Relaxed structures from a DFT study of an adlayer of atomic Si on Si/Ti-terminated C54-TiSi2(131) (axes a < b < c)

They can include metastable forms and reference structures, such as a clean host or a free molecule. Learned potentials proposed many of the starting structures, and made any amorphous part.

A slab (Si63Ti24), relaxed in rev-vdW-DF2 with the first 36 atoms held:
87
Lattice="11.2998 0 0 -0.3276 9.7828 0 0 0 25" pbc="T T F"
Ti 2.534 0.134 6.02
Si -0.004 1.211 6
Si 8.731 2.317 6.04
Ti 6.192 3.394 6.02
Si 3.653 4.472 6
Si 1.088 5.578 6.04
Ti 9.849 6.655 6.02
Si 7.311 7.733 6
Si 4.746 8.839 6.04
Si 6.667 0.95 6.575
Si 4.103 2.057 6.615
Ti 1.564 3.134 6.596
Si 10.325 4.211 6.575
Si 7.76 5.317 6.615
Ti 5.221 6.395 6.596
Si 2.682 7.472 6.575
Si 0.117 8.578 6.615
Ti 8.879 9.656 6.596
Si 4.083 0.167 8.302
Si 1.518 1.274 8.342
Ti 10.279 2.351 8.322
Si 7.74 3.428 8.302
Si 5.175 4.535 8.342
Ti 2.636 5.612 8.322
Si 0.098 6.689 8.302
Si 8.832 7.796 8.342
Ti 6.294 8.873 8.322
Si 8.189 1.013 8.918
Ti 5.651 2.09 8.898
Si 3.112 3.168 8.878
Si 0.547 4.274 8.918
Ti 9.308 5.351 8.898
Si 6.769 6.428 8.878
Si 4.204 7.535 8.918
Ti 1.666 8.612 8.898
Si 10.427 9.69 8.878
Si 5.607 0.234 10.631
Si 0.542 2.377 10.597
Si 9.283 3.454 10.607
Ti 6.719 4.574 10.643
Si 4.179 5.648 10.56
Si 1.593 6.755 10.649
Si 7.832 8.938 10.615
Ti 3.065 1.321 10.657
Ti 10.355 7.862 10.713
Si 3.191 8.642 11.118
Si 7.184 2.112 11.17
Si 4.635 3.24 11.209
Si 10.829 5.396 11.157
Si 8.262 6.511 11.205
Ti 5.745 7.576 11.221
Ti 9.757 1.038 11.309
Ti 2.096 4.311 11.29
Si 0.654 9.763 11.258
Si 8.353 4.537 12.76
Si 4.658 1.353 12.899
Si 2.029 2.403 12.919
Ti 10.801 3.538 12.89
Si 5.611 5.727 12.86
Ti 3.144 6.778 12.856
Ti 7.135 0.309 13.003
Si 0.668 7.825 12.962
Si 9.235 8.96 13.048
Si 4.674 8.761 13.282
Si 3.7 4.343 13.383
Si 1.017 5.502 13.408
Si 8.68 2.25 13.468
Ti 6.201 3.331 13.502
Ti 9.757 6.493 13.519
Si 7.214 7.571 13.458
Ti 2.233 9.768 13.485
Si 0.071 1.094 13.556
Si 7.438 5.465 14.802
Si 0.437 9.151 15.151
Si 3.743 1.503 15.287
Si 10.359 2.422 15.335
Si 11.002 4.787 15.32
Si 3.612 7.879 15.266
Si 6.263 1.368 15.385
Si 2.571 5.669 15.399
Si 8.567 0.67 15.484
Si 9.577 8.414 15.481
Si 6.036 8.653 15.453
Si 4.153 3.787 15.638
Si 6.453 3.706 16.278
Si 9.271 6.181 16.273
Si 2.37 9.534 16.445

A slab (Si66Ti24), relaxed in rev-vdW-DF2 with the first 36 atoms held:
90
Lattice="11.2998 0 0 -0.3276 9.7828 0 0 0 25" pbc="T T F"
Ti 2.534 0.134 6.02
Si -0.004 1.211 6
Si 8.731 2.317 6.04
Ti 6.192 3.394 6.02
Si 3.653 4.472 6
Si 1.088 5.578 6.04
Ti 9.849 6.655 6.02
Si 7.311 7.733 6
Si 4.746 8.839 6.04
Si 6.667 0.95 6.575
Si 4.103 2.057 6.615
Ti 1.564 3.134 6.596
Si 10.325 4.211 6.575
Si 7.76 5.317 6.615
Ti 5.221 6.395 6.596
Si 2.682 7.472 6.575
Si 0.117 8.578 6.615
Ti 8.879 9.656 6.596
Si 4.083 0.167 8.302
Si 1.518 1.274 8.342
Ti 10.279 2.351 8.322
Si 7.74 3.428 8.302
Si 5.175 4.535 8.342
Ti 2.636 5.612 8.322
Si 0.098 6.689 8.302
Si 8.832 7.796 8.342
Ti 6.294 8.873 8.322
Si 8.189 1.013 8.918
Ti 5.651 2.09 8.898
Si 3.112 3.168 8.878
Si 0.547 4.274 8.918
Ti 9.308 5.351 8.898
Si 6.769 6.428 8.878
Si 4.204 7.535 8.918
Ti 1.666 8.612 8.898
Si 10.427 9.69 8.878
Si 5.614 0.187 10.616
Ti 3.037 1.317 10.624
Si 0.506 2.392 10.582
Si 4.151 5.695 10.593
Si 7.841 8.908 10.602
Si 9.234 3.504 10.687
Ti 6.702 4.595 10.655
Si 1.593 6.758 10.658
Ti 10.374 7.848 10.669
Si 4.588 3.296 11.134
Si 3.194 8.635 11.12
Ti 9.728 1.041 11.242
Si 7.176 2.121 11.18
Si 10.836 5.381 11.191
Si 8.305 6.479 11.237
Ti 5.771 7.545 11.246
Si 0.648 9.756 11.199
Ti 2.069 4.321 11.272
Si 4.615 1.397 12.584
Si 1.96 2.441 12.913
Ti 10.747 3.525 12.941
Si 8.24 4.568 12.915
Ti 3.142 6.829 12.949
Si 0.648 7.843 12.903
Ti 7.104 0.246 12.972
Si 5.62 5.707 12.997
Si 9.297 8.986 12.959
Si 3.653 4.35 13.314
Si 4.681 8.696 13.308
Si 0.005 1.021 13.399
Si 8.598 2.212 13.436
Si 7.397 7.571 13.388
Ti 2.599 0.053 13.458
Si 1.016 5.435 13.546
Ti 9.833 6.486 13.598
Ti 6.058 3.248 13.727
Si 5.088 0.986 14.85
Si 4.507 7.021 15.217
Si 2.163 7.978 15.249
Si 2.294 1.934 15.342
Si 9.753 4.311 15.339
Si 8.315 0.755 15.415
Si -0.17 7.893 15.41
Si 0.044 2.519 15.489
Si 4.001 3.477 15.513
Si 6.223 5.425 15.454
Si 2.511 5.516 15.498
Si 6.412 8.761 15.455
Si 10.564 0.283 15.623
Si 7.985 6.883 15.631
Si 7.806 3.003 15.773
Si 3.39 0.104 16.306
Si 10 6.275 16.64
Si 5.864 3.689 16.92

A slab (Si66Ti24), relaxed in rev-vdW-DF2 with the first 36 atoms held:
90
Lattice="11.2998 0 0 -0.3276 9.7828 0 0 0 25" pbc="T T F"
Ti 2.534 0.134 6.02
Si -0.004 1.211 6
Si 8.731 2.317 6.04
Ti 6.192 3.394 6.02
Si 3.653 4.472 6
Si 1.088 5.578 6.04
Ti 9.849 6.655 6.02
Si 7.311 7.733 6
Si 4.746 8.839 6.04
Si 6.667 0.95 6.575
Si 4.103 2.057 6.615
Ti 1.564 3.134 6.596
Si 10.325 4.211 6.575
Si 7.76 5.317 6.615
Ti 5.221 6.395 6.596
Si 2.682 7.472 6.575
Si 0.117 8.578 6.615
Ti 8.879 9.656 6.596
Si 4.083 0.167 8.302
Si 1.518 1.274 8.342
Ti 10.279 2.351 8.322
Si 7.74 3.428 8.302
Si 5.175 4.535 8.342
Ti 2.636 5.612 8.322
Si 0.098 6.689 8.302
Si 8.832 7.796 8.342
Ti 6.294 8.873 8.322
Si 8.189 1.013 8.918
Ti 5.651 2.09 8.898
Si 3.112 3.168 8.878
Si 0.547 4.274 8.918
Ti 9.308 5.351 8.898
Si 6.769 6.428 8.878
Si 4.204 7.535 8.918
Ti 1.666 8.612 8.898
Si 10.427 9.69 8.878
Si 5.582 0.207 10.636
Si 0.528 2.408 10.595
Si 9.275 3.451 10.589
Ti 6.718 4.569 10.605
Si 4.142 5.69 10.598
Si 7.82 8.907 10.592
Ti 3.041 1.332 10.656
Si 1.586 6.778 10.718
Ti 10.366 7.836 10.663
Si 7.168 2.115 11.125
Si 4.604 3.306 11.198
Si 10.829 5.385 11.155
Si 8.266 6.496 11.178
Ti 5.737 7.571 11.249
Si 3.176 8.64 11.233
Si 0.641 9.747 11.225
Ti 9.734 1.02 11.264
Ti 2.09 4.337 11.309
Si 4.624 1.374 12.643
Si 8.303 4.518 12.713
Si 5.627 5.664 12.836
Ti 7.112 0.261 12.911
Si 0.592 7.922 12.949
Si 9.268 8.907 12.949
Si 1.946 2.533 13.038
Ti 10.79 3.575 12.969
Ti 3.114 6.829 13.155
Si 0.019 1.067 13.297
Si 8.68 2.199 13.31
Si 7.269 7.552 13.352
Ti 6.22 3.225 13.521
Si 3.758 4.316 13.515
Si 0.948 5.543 13.465
Ti 9.749 6.447 13.535
Si 4.709 8.699 13.483
Ti 2.49 0.143 13.608
Si 7.354 5.47 14.754
Si 5.035 0.918 14.909
Si 7.57 1.461 15.345
Si 0.794 3.804 15.289
Si 2.597 2.242 15.431
Si 10.007 2.31 15.407
Si 9.544 8.295 15.439
Si 0.07 0.303 15.546
Si 9.653 4.634 15.457
Si 7.17 8.84 15.478
Si 2.624 8.321 15.555
Si 4.613 3.455 15.666
Si 4.907 7.75 15.741
Si 3.877 5.653 15.751
Si 1.609 6.173 15.759
Si 6.92 3.622 16.302
Si 10.618 6.488 16.501
Si 2.064 0.37 16.719

A slab (Si66Ti24), relaxed in rev-vdW-DF2 with the first 36 atoms held:
90
Lattice="11.2998 0 0 -0.3276 9.7828 0 0 0 25" pbc="T T F"
Ti 2.534 0.134 6.02
Si -0.004 1.211 6
Si 8.731 2.317 6.04
Ti 6.192 3.394 6.02
Si 3.653 4.472 6
Si 1.088 5.578 6.04
Ti 9.849 6.655 6.02
Si 7.311 7.733 6
Si 4.746 8.839 6.04
Si 6.667 0.95 6.575
Si 4.103 2.057 6.615
Ti 1.564 3.134 6.596
Si 10.325 4.211 6.575
Si 7.76 5.317 6.615
Ti 5.221 6.395 6.596
Si 2.682 7.472 6.575
Si 0.117 8.578 6.615
Ti 8.879 9.656 6.596
Si 4.083 0.167 8.302
Si 1.518 1.274 8.342
Ti 10.279 2.351 8.322
Si 7.74 3.428 8.302
Si 5.175 4.535 8.342
Ti 2.636 5.612 8.322
Si 0.098 6.689 8.302
Si 8.832 7.796 8.342
Ti 6.294 8.873 8.322
Si 8.189 1.013 8.918
Ti 5.651 2.09 8.898
Si 3.112 3.168 8.878
Si 0.547 4.274 8.918
Ti 9.308 5.351 8.898
Si 6.769 6.428 8.878
Si 4.204 7.535 8.918
Ti 1.666 8.612 8.898
Si 10.427 9.69 8.878
Si 0.506 2.398 10.597
Ti 6.701 4.581 10.639
Si 4.184 5.668 10.607
Si 1.622 6.735 10.631
Ti 10.384 7.838 10.611
Si 7.809 8.936 10.566
Si 5.583 0.233 10.672
Ti 3.049 1.322 10.664
Si 9.244 3.468 10.65
Si 10.832 5.388 11.136
Ti 9.72 1.041 11.206
Si 7.181 2.106 11.2
Si 4.629 3.242 11.245
Si 8.269 6.552 11.158
Si 3.18 8.645 11.158
Si 0.624 9.767 11.21
Ti 2.101 4.294 11.284
Ti 5.761 7.567 11.256
Si 8.253 4.635 12.627
Si 0.665 7.828 12.804
Si 9.294 8.927 12.822
Si 4.563 1.377 12.889
Ti 7.152 0.268 13.023
Si 1.947 2.432 12.984
Ti 10.735 3.572 12.971
Ti 3.186 6.846 12.984
Si 5.617 5.78 13.085
Si 11.233 1.099 13.334
Si 3.693 4.325 13.339
Si 1.051 5.527 13.318
Si 7.395 7.554 13.408
Si 4.672 8.796 13.362
Si 8.682 2.112 13.509
Ti 9.847 6.485 13.534
Ti 6.128 3.316 13.641
Ti 2.1 9.762 13.585
Si 10.8 8.884 14.835
Si 8.676 4.127 14.898
Si 5.573 1.255 15.211
Si 8.919 0.472 15.392
Si 2.135 1.964 15.445
Si -0.02 4.988 15.381
Si 4.808 7.185 15.355
Si 6.611 8.822 15.437
Si 11.142 2.635 15.519
Si 6.288 5.27 15.493
Si 2.296 5.704 15.486
Si 2.62 8.002 15.485
Si 8.116 6.78 15.607
Si 3.69 3.748 15.683
Si 10.348 7.021 16.341
Si 3.576 0.356 16.354
Si 5.828 3.266 16.62
Si 9.085 2.461 16.8

A slab (Si66Ti24), relaxed in rev-vdW-DF2 with the first 36 atoms held:
90
Lattice="11.2998 0 0 -0.3276 9.7828 0 0 0 25" pbc="T T F"
Ti 2.534 0.134 6.02
Si -0.004 1.211 6
Si 8.731 2.317 6.04
Ti 6.192 3.394 6.02
Si 3.653 4.472 6
Si 1.088 5.578 6.04
Ti 9.849 6.655 6.02
Si 7.311 7.733 6
Si 4.746 8.839 6.04
Si 6.667 0.95 6.575
Si 4.103 2.057 6.615
Ti 1.564 3.134 6.596
Si 10.325 4.211 6.575
Si 7.76 5.317 6.615
Ti 5.221 6.395 6.596
Si 2.682 7.472 6.575
Si 0.117 8.578 6.615
Ti 8.879 9.656 6.596
Si 4.083 0.167 8.302
Si 1.518 1.274 8.342
Ti 10.279 2.351 8.322
Si 7.74 3.428 8.302
Si 5.175 4.535 8.342
Ti 2.636 5.612 8.322
Si 0.098 6.689 8.302
Si 8.832 7.796 8.342
Ti 6.294 8.873 8.322
Si 8.189 1.013 8.918
Ti 5.651 2.09 8.898
Si 3.112 3.168 8.878
Si 0.547 4.274 8.918
Ti 9.308 5.351 8.898
Si 6.769 6.428 8.878
Si 4.204 7.535 8.918
Ti 1.666 8.612 8.898
Si 10.427 9.69 8.878
Ti 3.058 1.317 10.637
Si 0.499 2.394 10.605
Si 9.24 3.461 10.645
Ti 6.694 4.58 10.605
Si 4.182 5.677 10.618
Si 1.616 6.737 10.628
Ti 10.38 7.844 10.648
Si 7.819 8.947 10.604
Si 5.59 0.226 10.667
Si 10.826 5.368 11.14
Si 8.265 6.54 11.15
Si 3.193 8.64 11.149
Si 7.162 2.114 11.193
Si 4.617 3.258 11.224
Si 0.64 9.772 11.206
Ti 9.729 1.035 11.268
Ti 2.088 4.3 11.266
Ti 5.765 7.57 11.252
Si 8.203 4.626 12.603
Si 4.577 1.376 12.807
Si 0.673 7.807 12.787
Si 1.987 2.419 12.927
Si 9.338 8.93 12.938
Ti 7.143 0.25 13.035
Ti 10.723 3.533 12.986
Ti 3.167 6.863 12.99
Si 5.592 5.826 13.143
Si 3.663 4.346 13.328
Si 1.029 5.489 13.327
Si 0 1.067 13.394
Si 8.634 2.157 13.447
Si 7.432 7.519 13.402
Si 4.668 8.81 13.377
Ti 9.845 6.441 13.528
Ti 6.104 3.347 13.591
Ti 2.142 9.751 13.569
Si 8.684 4.177 14.839
Si -0.27 8.754 14.923
Si 5.529 1.352 15.101
Si 2.344 2.018 15.363
Si -0.04 4.833 15.413
Si 4.779 7.155 15.373
Si 6.651 8.637 15.432
Si 0.026 2.455 15.521
Si 2.28 5.64 15.458
Si 2.581 7.978 15.478
Si 8.267 0.854 15.569
Si 6.067 5.123 15.635
Si 8.087 6.609 15.607
Si 3.89 3.841 15.667
Si 7.122 2.982 16.242
Si 10.329 6.866 16.336
Si 3.656 0.339 16.352
Si 10.37 0.506 16.617

A slab (Si67Ti24), relaxed in rev-vdW-DF2 with the first 36 atoms held:
91
Lattice="11.2998 0 0 -0.3276 9.7828 0 0 0 25" pbc="T T F"
Ti 2.534 0.134 6.02
Si -0.004 1.211 6
Si 8.731 2.317 6.04
Ti 6.192 3.394 6.02
Si 3.653 4.472 6
Si 1.088 5.578 6.04
Ti 9.849 6.655 6.02
Si 7.311 7.733 6
Si 4.746 8.839 6.04
Si 6.667 0.95 6.575
Si 4.103 2.057 6.615
Ti 1.564 3.134 6.596
Si 10.325 4.211 6.575
Si 7.76 5.317 6.615
Ti 5.221 6.395 6.596
Si 2.682 7.472 6.575
Si 0.117 8.578 6.615
Ti 8.879 9.656 6.596
Si 4.083 0.167 8.302
Si 1.518 1.274 8.342
Ti 10.279 2.351 8.322
Si 7.74 3.428 8.302
Si 5.175 4.535 8.342
Ti 2.636 5.612 8.322
Si 0.098 6.689 8.302
Si 8.832 7.796 8.342
Ti 6.294 8.873 8.322
Si 8.189 1.013 8.918
Ti 5.651 2.09 8.898
Si 3.112 3.168 8.878
Si 0.547 4.274 8.918
Ti 9.308 5.351 8.898
Si 6.769 6.428 8.878
Si 4.204 7.535 8.918
Ti 1.666 8.612 8.898
Si 10.427 9.69 8.878
Si 0.512 2.395 10.584
Si 9.251 3.45 10.629
Ti 6.693 4.583 10.633
Si 4.176 5.68 10.605
Si 1.605 6.742 10.631
Ti 10.37 7.831 10.624
Si 7.8 8.961 10.623
Si 5.585 0.236 10.677
Ti 3.053 1.312 10.652
Si 10.824 5.382 11.145
Si 3.194 8.635 11.137
Si 7.167 2.106 11.212
Si 4.607 3.245 11.236
Si 8.245 6.573 11.159
Si 0.629 9.758 11.169
Ti 9.749 1.027 11.265
Ti 2.087 4.306 11.285
Ti 5.744 7.589 11.303
Si 8.258 4.662 12.58
Si 0.605 7.863 12.804
Si 4.632 1.372 12.87
Si 1.922 2.394 12.892
Ti 10.794 3.557 12.945
Si 9.293 8.89 12.872
Ti 3.126 6.823 12.961
Si 5.605 5.784 13.062
Ti 7.113 0.29 13.156
Si 1.021 5.526 13.349
Ti 2.524 0.009 13.416
Si 11.259 1.002 13.418
Si 8.723 2.153 13.365
Si 3.664 4.287 13.392
Si 4.605 8.769 13.45
Ti 6.218 3.369 13.527
Si 7.366 7.557 13.51
Ti 9.82 6.451 13.588
Si 8.889 4.123 14.742
Si 2.727 1.885 15.211
Si 1.929 7.935 15.205
Si 10.907 8.191 15.231
Si 5.863 1.729 15.331
Si 4.499 6.922 15.265
Si 0.535 2.613 15.37
Si 8.493 1.081 15.52
Si 0.044 4.848 15.468
Si 6.151 5.199 15.483
Si 2.473 5.63 15.5
Si 4.27 3.587 15.675
Si 8.042 6.601 15.673
Si 10.73 0.61 15.813
Si 7.2 8.793 15.777
Si 4.944 9.257 15.87
Si 7.457 3.188 16.387
Si 2.69 9.705 16.497
Si 10.142 6.512 16.681

A slab (Si67Ti24), relaxed in rev-vdW-DF2 with the first 36 atoms held:
91
Lattice="11.2998 0 0 -0.3276 9.7828 0 0 0 25" pbc="T T F"
Ti 2.534 0.134 6.02
Si -0.004 1.211 6
Si 8.731 2.317 6.04
Ti 6.192 3.394 6.02
Si 3.653 4.472 6
Si 1.088 5.578 6.04
Ti 9.849 6.655 6.02
Si 7.311 7.733 6
Si 4.746 8.839 6.04
Si 6.667 0.95 6.575
Si 4.103 2.057 6.615
Ti 1.564 3.134 6.596
Si 10.325 4.211 6.575
Si 7.76 5.317 6.615
Ti 5.221 6.395 6.596
Si 2.682 7.472 6.575
Si 0.117 8.578 6.615
Ti 8.879 9.656 6.596
Si 4.083 0.167 8.302
Si 1.518 1.274 8.342
Ti 10.279 2.351 8.322
Si 7.74 3.428 8.302
Si 5.175 4.535 8.342
Ti 2.636 5.612 8.322
Si 0.098 6.689 8.302
Si 8.832 7.796 8.342
Ti 6.294 8.873 8.322
Si 8.189 1.013 8.918
Ti 5.651 2.09 8.898
Si 3.112 3.168 8.878
Si 0.547 4.274 8.918
Ti 9.308 5.351 8.898
Si 6.769 6.428 8.878
Si 4.204 7.535 8.918
Ti 1.666 8.612 8.898
Si 10.427 9.69 8.878
Si 5.59 0.22 10.643
Si 0.51 2.383 10.577
Si 9.238 3.455 10.622
Ti 6.691 4.587 10.632
Si 4.181 5.675 10.598
Si 1.613 6.743 10.62
Ti 10.376 7.836 10.637
Si 7.822 8.95 10.63
Ti 3.062 1.314 10.659
Si 10.812 5.37 11.122
Si 3.191 8.637 11.147
Si 7.158 2.106 11.214
Si 4.609 3.248 11.25
Ti 2.086 4.308 11.248
Si 8.259 6.553 11.174
Si 0.633 9.756 11.193
Ti 9.736 1.032 11.276
Ti 5.754 7.595 11.29
Si 8.234 4.618 12.607
Si 4.662 1.339 12.839
Si 0.625 7.792 12.801
Si 1.925 2.433 12.889
Ti 10.738 3.506 12.893
Si 9.353 8.91 12.929
Si 5.595 5.799 13.021
Ti 3.134 6.839 12.971
Ti 7.16 0.281 13.137
Si 3.654 4.352 13.334
Si 1.004 5.445 13.298
Si 0.033 1.034 13.404
Si 8.661 2.195 13.395
Si 7.426 7.55 13.459
Si 4.647 8.79 13.467
Ti 2.151 9.765 13.479
Ti 6.085 3.4 13.647
Ti 9.84 6.423 13.554
Si 3.358 1.794 14.893
Si 8.56 4.183 14.863
Si 10.953 8.167 15.148
Si -0.107 4.595 15.332
Si 4.45 7.066 15.283
Si 10.644 2.29 15.432
Si 6.197 5.455 15.436
Si 2.128 7.82 15.355
Si 2.15 5.492 15.527
Si 6.359 1.734 15.578
Si 0.833 0.468 15.735
Si 8.594 1.135 15.665
Si 3.814 3.846 15.726
Si 8.184 6.625 15.651
Si 7.443 8.797 15.707
Si 5.204 9.334 15.845
Si 3.08 0.019 16.494
Si 10.285 6.418 16.601
Si 5.834 3.659 16.857

A slab (Si67Ti24), relaxed in rev-vdW-DF2 with the first 36 atoms held:
91
Lattice="11.2998 0 0 -0.3276 9.7828 0 0 0 25" pbc="T T F"
Ti 2.534 0.134 6.02
Si -0.004 1.211 6
Si 8.731 2.317 6.04
Ti 6.192 3.394 6.02
Si 3.653 4.472 6
Si 1.088 5.578 6.04
Ti 9.849 6.655 6.02
Si 7.311 7.733 6
Si 4.746 8.839 6.04
Si 6.667 0.95 6.575
Si 4.103 2.057 6.615
Ti 1.564 3.134 6.596
Si 10.325 4.211 6.575
Si 7.76 5.317 6.615
Ti 5.221 6.395 6.596
Si 2.682 7.472 6.575
Si 0.117 8.578 6.615
Ti 8.879 9.656 6.596
Si 4.083 0.167 8.302
Si 1.518 1.274 8.342
Ti 10.279 2.351 8.322
Si 7.74 3.428 8.302
Si 5.175 4.535 8.342
Ti 2.636 5.612 8.322
Si 0.098 6.689 8.302
Si 8.832 7.796 8.342
Ti 6.294 8.873 8.322
Si 8.189 1.013 8.918
Ti 5.651 2.09 8.898
Si 3.112 3.168 8.878
Si 0.547 4.274 8.918
Ti 9.308 5.351 8.898
Si 6.769 6.428 8.878
Si 4.204 7.535 8.918
Ti 1.666 8.612 8.898
Si 10.427 9.69 8.878
Si 5.6 0.216 10.616
Ti 3.046 1.327 10.641
Si 0.503 2.423 10.602
Ti 6.72 4.577 10.638
Si 4.164 5.659 10.591
Si 1.613 6.712 10.638
Ti 10.356 7.842 10.647
Si 7.831 8.923 10.584
Si 9.256 3.484 10.652
Si 7.174 2.11 11.149
Si 3.179 8.636 11.133
Si 0.937 0.029 11.183
Si 4.611 3.267 11.198
Si 10.84 5.374 11.209
Si 8.28 6.509 11.241
Ti 5.751 7.564 11.233
Ti 9.734 1.051 11.28
Ti 2.095 4.29 11.274
Si 0.642 7.886 12.635
Si 4.605 1.299 12.713
Si 8.274 4.585 12.865
Si 5.629 5.693 12.879
Ti 7.114 0.283 12.959
Si 2.008 2.421 12.981
Ti 10.797 3.534 13.033
Ti 3.088 6.802 12.954
Si 9.236 9.007 12.979
Si 4.671 8.736 13.29
Si 0.054 1.026 13.417
Si 8.639 2.205 13.432
Ti 6.126 3.245 13.45
Si 3.714 4.33 13.399
Si 7.286 7.571 13.363
Si 1.048 5.396 13.486
Ti 9.798 6.612 13.581
Ti 2.188 9.743 13.644
Si 0.831 7.457 14.944
Si 5.233 1.316 15.017
Si 7.12 4.686 15.212
Si 9.49 4.653 15.22
Si 2.696 2.226 15.396
Si 3.694 8.139 15.416
Si 9.652 8.679 15.41
Si 6.04 8.951 15.434
Si 8.277 0.745 15.482
Si 10.325 2.27 15.469
Si 0.86 3.835 15.487
Si 3.151 5.827 15.472
Si 0.601 0.183 15.652
Si 4.468 3.775 15.678
Si 7.53 6.942 15.703
Si 6.551 2.759 16.405
Si 9.799 6.62 16.531
Si 2.717 0.18 16.603
Si 1.193 5.804 16.898

A slab (Si67Ti24), relaxed in rev-vdW-DF2 with the first 36 atoms held:
91
Lattice="11.2998 0 0 -0.3276 9.7828 0 0 0 25" pbc="T T F"
Ti 2.534 0.134 6.02
Si -0.004 1.211 6
Si 8.731 2.317 6.04
Ti 6.192 3.394 6.02
Si 3.653 4.472 6
Si 1.088 5.578 6.04
Ti 9.849 6.655 6.02
Si 7.311 7.733 6
Si 4.746 8.839 6.04
Si 6.667 0.95 6.575
Si 4.103 2.057 6.615
Ti 1.564 3.134 6.596
Si 10.325 4.211 6.575
Si 7.76 5.317 6.615
Ti 5.221 6.395 6.596
Si 2.682 7.472 6.575
Si 0.117 8.578 6.615
Ti 8.879 9.656 6.596
Si 4.083 0.167 8.302
Si 1.518 1.274 8.342
Ti 10.279 2.351 8.322
Si 7.74 3.428 8.302
Si 5.175 4.535 8.342
Ti 2.636 5.612 8.322
Si 0.098 6.689 8.302
Si 8.832 7.796 8.342
Ti 6.294 8.873 8.322
Si 8.189 1.013 8.918
Ti 5.651 2.09 8.898
Si 3.112 3.168 8.878
Si 0.547 4.274 8.918
Ti 9.308 5.351 8.898
Si 6.769 6.428 8.878
Si 4.204 7.535 8.918
Ti 1.666 8.612 8.898
Si 10.427 9.69 8.878
Ti 3.056 1.326 10.641
Si 0.499 2.417 10.598
Si 9.249 3.481 10.648
Ti 6.71 4.586 10.644
Si 4.157 5.658 10.586
Ti 10.362 7.84 10.649
Si 7.828 8.933 10.584
Si 5.575 0.241 10.658
Si 1.609 6.724 10.659
Si 7.175 2.114 11.139
Si 3.177 8.651 11.146
Si 0.95 0.018 11.168
Si 4.618 3.25 11.206
Si 10.844 5.361 11.19
Si 8.284 6.519 11.2
Ti 5.755 7.565 11.237
Ti 9.738 1.043 11.263
Ti 2.091 4.29 11.277
Si 0.634 7.871 12.666
Si 4.616 1.363 12.849
Si 8.283 4.626 12.767
Si 1.985 2.398 12.924
Si 5.595 5.719 12.906
Ti 7.143 0.316 12.984
Ti 10.785 3.528 13.021
Ti 3.12 6.814 12.961
Si 9.263 8.979 12.975
Si 7.323 7.571 13.326
Si 4.692 8.793 13.266
Si 0.021 1.008 13.408
Si 8.64 2.24 13.401
Si 3.651 4.311 13.4
Ti 6.172 3.31 13.477
Si 1.026 5.414 13.506
Ti 9.793 6.556 13.581
Ti 2.191 9.737 13.621
Si 1.211 7.467 14.954
Si 9.099 4.531 15.114
Si 8.549 0.51 15.33
Si 5.942 1.569 15.28
Si 5.951 5.299 15.332
Si 6.213 8.917 15.346
Si 2.366 2.015 15.39
Si 10.359 2.25 15.426
Si 3.771 8.208 15.401
Si 9.86 8.498 15.398
Si 0.836 3.875 15.489
Si 3.514 5.861 15.501
Si 0.686 0.24 15.643
Si 4.359 3.433 15.559
Si 7.585 6.961 15.669
Si 7.177 3.461 16.231
Si 3.978 0.62 16.447
Si 9.73 6.448 16.574
Si 1.441 5.819 16.858

A slab (Si68Ti24), relaxed in rev-vdW-DF2 with the first 36 atoms held:
92
Lattice="11.2998 0 0 -0.3276 9.7828 0 0 0 25" pbc="T T F"
Ti 2.534 0.134 6.02
Si -0.004 1.211 6
Si 8.731 2.317 6.04
Ti 6.192 3.394 6.02
Si 3.653 4.472 6
Si 1.088 5.578 6.04
Ti 9.849 6.655 6.02
Si 7.311 7.733 6
Si 4.746 8.839 6.04
Si 6.667 0.95 6.575
Si 4.103 2.057 6.615
Ti 1.564 3.134 6.596
Si 10.325 4.211 6.575
Si 7.76 5.317 6.615
Ti 5.221 6.395 6.596
Si 2.682 7.472 6.575
Si 0.117 8.578 6.615
Ti 8.879 9.656 6.596
Si 4.083 0.167 8.302
Si 1.518 1.274 8.342
Ti 10.279 2.351 8.322
Si 7.74 3.428 8.302
Si 5.175 4.535 8.342
Ti 2.636 5.612 8.322
Si 0.098 6.689 8.302
Si 8.832 7.796 8.342
Ti 6.294 8.873 8.322
Si 8.189 1.013 8.918
Ti 5.651 2.09 8.898
Si 3.112 3.168 8.878
Si 0.547 4.274 8.918
Ti 9.308 5.351 8.898
Si 6.769 6.428 8.878
Si 4.204 7.535 8.918
Ti 1.666 8.612 8.898
Si 10.427 9.69 8.878
Si 5.606 0.184 10.603
Ti 3.051 1.322 10.636
Si 0.506 2.42 10.622
Si 9.252 3.464 10.64
Ti 6.697 4.587 10.643
Si 4.16 5.682 10.61
Ti 10.365 7.829 10.642
Si 7.833 8.912 10.587
Si 1.594 6.762 10.653
Si 7.16 2.122 11.116
Si 0.949 0.002 11.176
Si 10.817 5.36 11.183
Si 8.257 6.542 11.22
Si 3.199 8.648 11.157
Ti 9.725 1.02 11.258
Si 4.585 3.279 11.253
Ti 2.081 4.334 11.299
Ti 5.756 7.564 11.289
Si 4.728 1.285 12.704
Si 8.213 4.635 12.705
Si 0.607 7.886 12.779
Ti 7.182 0.272 12.894
Si 1.943 2.502 12.976
Si 5.613 5.703 13.006
Ti 3.122 6.879 12.971
Si 9.292 8.905 13.005
Ti 10.797 3.546 13.09
Si 8.613 2.225 13.312
Ti 2.529 0.109 13.409
Si 0.013 1.01 13.384
Si 1.004 5.589 13.398
Ti 6.174 3.263 13.536
Si 3.635 4.356 13.466
Si 7.288 7.582 13.517
Si 4.719 8.756 13.549
Ti 9.78 6.43 13.637
Si 3.744 1.876 14.854
Si 8.734 4.258 14.997
Si 1.429 8.227 15.111
Si 6.218 1.152 15.156
Si 8.463 0.159 15.33
Si 4.389 7.048 15.31
Si 10 2.112 15.417
Si 1.071 3.151 15.412
Si 10.225 8.495 15.37
Si 5.855 5.143 15.513
Si -0.054 5.159 15.574
Si 2.223 6.103 15.553
Si 0.737 0.717 15.763
Si 7.533 6.85 15.816
Si 3.48 3.979 15.915
Si 2.996 0.095 16.294
Si 7.007 3.173 16.307
Si 4.976 9.068 16.427
Si 9.729 6.621 16.689
Si 7.22 8.77 17.311
